Relaxed structures: monolayer antimonene on Ti(10-10)

The learned potential PET-MAD placed the sheet on the contact. DFT then relaxed the sheet and the contact's outer planes.

The sheet on a slab of the contact (Sb18Ti80), relaxed in r2SCAN+rVV10:
98
Lattice="-2.0353 10.5758 0 -12.2119 0 0 0 0 26.8966" pbc="T T F"
Ti -6.106 0 7.039
Ti -8.752 1.058 7.039
Ti -11.398 2.115 7.039
Ti -1.832 3.173 7.039
Ti -4.478 4.23 7.039
Ti -7.124 5.288 7.039
Ti -9.77 6.346 7.039
Ti -12.415 7.403 7.039
Ti -2.849 8.461 7.039
Ti -5.495 9.518 7.039
Ti -1.323 0.529 8.009
Ti -3.969 1.586 8.009
Ti -6.615 2.644 8.009
Ti -9.261 3.702 8.009
Ti -11.907 4.759 8.009
Ti -2.341 5.817 8.009
Ti -4.987 6.874 8.009
Ti -7.632 7.932 8.009
Ti -10.278 8.989 8.009
Ti -12.924 10.047 8.009
Ti -7.429 0.529 9.558
Ti -10.075 1.586 9.558
Ti -0.509 2.644 9.558
Ti -3.155 3.702 9.558
Ti -5.801 4.759 9.558
Ti -8.447 5.817 9.558
Ti -11.092 6.874 9.558
Ti -1.527 7.932 9.558
Ti -4.172 8.989 9.558
Ti -6.818 10.047 9.558
Ti 0 0 10.632
Ti -2.646 1.058 10.632
Ti -5.292 2.115 10.632
Ti -7.938 3.173 10.632
Ti -10.584 4.23 10.632
Ti -1.018 5.288 10.632
Ti -3.664 6.346 10.632
Ti -6.309 7.403 10.632
Ti -8.955 8.461 10.632
Ti -11.601 9.518 10.632
Ti -6.106 0 12.113
Ti -8.752 1.058 12.113
Ti -11.398 2.115 12.113
Ti -1.832 3.173 12.113
Ti -4.478 4.23 12.113
Ti -7.124 5.288 12.113
Ti -9.77 6.346 12.113
Ti -12.415 7.403 12.113
Ti -2.849 8.461 12.113
Ti -5.495 9.518 12.113
Ti -1.323 0.529 13.414
Ti -3.969 1.586 13.414
Ti -6.615 2.644 13.414
Ti -9.261 3.702 13.414
Ti -11.907 4.759 13.414
Ti -2.341 5.817 13.414
Ti -4.987 6.874 13.414
Ti -7.632 7.932 13.414
Ti -10.278 8.989 13.414
Ti -12.924 10.047 13.414
Ti -7.519 0.614 14.485
Ti -10.072 1.632 14.527
Ti -3.131 3.645 14.54
Ti -5.772 4.702 14.496
Ti -11.004 6.881 14.496
Ti -4.2 8.933 14.533
Ti -6.963 10.116 14.737
Ti -12.706 2.618 14.807
Ti -8.382 5.821 14.768
Ti -1.523 7.91 14.829
Ti -2.638 0.711 15.866
Ti -10.621 4.609 16.023
Ti -1.074 5.241 16
Ti -3.761 5.874 16.018
Ti -6.259 7.696 16.003
Ti -2.056 10.49 16.04
Ti -9.071 8.438 16.085
Ti -11.581 9.88 16.062
Ti -5.101 2.356 16.166
Ti -8.163 3.072 16.219
Sb -7.129 0.598 17.106
Sb -10.766 2.044 17.088
Sb -6.274 4.992 17.073
Sb -11.706 7.292 17.052
Sb -2.493 3.122 17.157
Sb -3.691 8.399 17.211
Sb -6.517 10.197 17.643
Sb -9.074 4.871 18.379
Sb -1.47 0.327 18.581
Sb -12.118 4.192 18.577
Sb -2.418 6.11 18.58
Sb -7.718 7.47 18.572
Sb -12.819 10.182 18.772
Sb -5.119 2.522 19.244
Sb -8.053 2.409 19.426
Sb -9.768 9.267 19.382
Sb -4.976 5.329 19.624
Sb -12 7.424 19.841

The sheet on a slab of the contact (Sb18Ti100), relaxed in r2SCAN+rVV10:
118
Lattice="-2.0353 10.5758 0 -12.2119 0 0 0 0 30.0682" pbc="T T F"
Ti -7.429 0.529 7.066
Ti -10.075 1.586 7.066
Ti -0.509 2.644 7.066
Ti -3.155 3.702 7.066
Ti -5.801 4.759 7.066
Ti -8.447 5.817 7.066
Ti -11.092 6.874 7.066
Ti -1.527 7.932 7.066
Ti -4.172 8.989 7.066
Ti -6.818 10.047 7.066
Ti 0 0 8.021
Ti -2.646 1.058 8.021
Ti -5.292 2.115 8.021
Ti -7.938 3.173 8.021
Ti -10.584 4.23 8.021
Ti -1.018 5.288 8.021
Ti -3.664 6.346 8.021
Ti -6.309 7.403 8.021
Ti -8.955 8.461 8.021
Ti -11.601 9.518 8.021
Ti -6.106 0 9.557
Ti -8.752 1.058 9.557
Ti -11.398 2.115 9.557
Ti -1.832 3.173 9.557
Ti -4.478 4.23 9.557
Ti -7.124 5.288 9.557
Ti -9.77 6.346 9.557
Ti -12.415 7.403 9.557
Ti -2.849 8.461 9.557
Ti -5.495 9.518 9.557
Ti -1.323 0.529 10.612
Ti -3.969 1.586 10.612
Ti -6.615 2.644 10.612
Ti -9.261 3.702 10.612
Ti -11.907 4.759 10.612
Ti -2.341 5.817 10.612
Ti -4.987 6.874 10.612
Ti -7.632 7.932 10.612
Ti -10.278 8.989 10.612
Ti -12.924 10.047 10.612
Ti -7.429 0.529 12.178
Ti -10.075 1.586 12.178
Ti -0.509 2.644 12.178
Ti -3.155 3.702 12.178
Ti -5.801 4.759 12.178
Ti -8.447 5.817 12.178
Ti -11.092 6.874 12.178
Ti -1.527 7.932 12.178
Ti -4.172 8.989 12.178
Ti -6.818 10.047 12.178
Ti 0 0 13.208
Ti -2.646 1.058 13.208
Ti -5.292 2.115 13.208
Ti -7.938 3.173 13.208
Ti -10.584 4.23 13.208
Ti -1.018 5.288 13.208
Ti -3.664 6.346 13.208
Ti -6.309 7.403 13.208
Ti -8.955 8.461 13.208
Ti -11.601 9.518 13.208
Ti -6.106 0 14.734
Ti -8.752 1.058 14.734
Ti -11.398 2.115 14.734
Ti -1.832 3.173 14.734
Ti -4.478 4.23 14.734
Ti -7.124 5.288 14.734
Ti -9.77 6.346 14.734
Ti -12.415 7.403 14.734
Ti -2.849 8.461 14.734
Ti -5.495 9.518 14.734
Ti -1.323 0.529 16.046
Ti -3.969 1.586 16.046
Ti -6.615 2.644 16.046
Ti -9.261 3.702 16.046
Ti -11.907 4.759 16.046
Ti -2.341 5.817 16.046
Ti -4.987 6.874 16.046
Ti -7.632 7.932 16.046
Ti -10.278 8.989 16.046
Ti -12.924 10.047 16.046
Ti -7.445 0.594 17.125
Ti -0.543 2.631 17.108
Ti -8.415 5.866 17.115
Ti -1.62 7.922 17.124
Ti -6.824 10.061 17.125
Ti -3.197 3.679 17.2
Ti -5.795 4.779 17.184
Ti -11.134 6.888 17.369
Ti -10.1 1.611 17.537
Ti -4.237 8.944 17.5
Ti -2.494 1.138 18.618
Ti -5.351 1.931 18.637
Ti -7.907 3.495 18.567
Ti -10.517 4.315 18.722
Ti -0.989 4.905 18.659
Ti -3.603 6.13 18.686
Ti -11.649 9.519 18.723
Ti -2.038 10.251 18.696
Ti -6.352 7.189 18.839
Ti -8.921 9.055 18.783
Sb -8.993 6.442 19.649
Sb -12.094 2.255 19.72
Sb -13.352 7.439 19.732
Sb -6.356 9.915 19.743
Sb -7.964 1.02 19.758
Sb -5.678 4.487 20.005
Sb -3.041 3.48 20.076
Sb -4.208 7.529 21.004
Sb -3.722 10.345 21.148
Sb -9.173 3.626 21.278
Sb -11.693 5.225 21.34
Sb -10.487 8.385 21.259
Sb -12.975 9.997 21.437
Sb -8.422 10.322 21.798
Sb -6.884 7.254 21.906
Sb -12.687 2.655 22.521
Sb -6.804 4.505 22.667
Sb -10.1 1.649 23.108
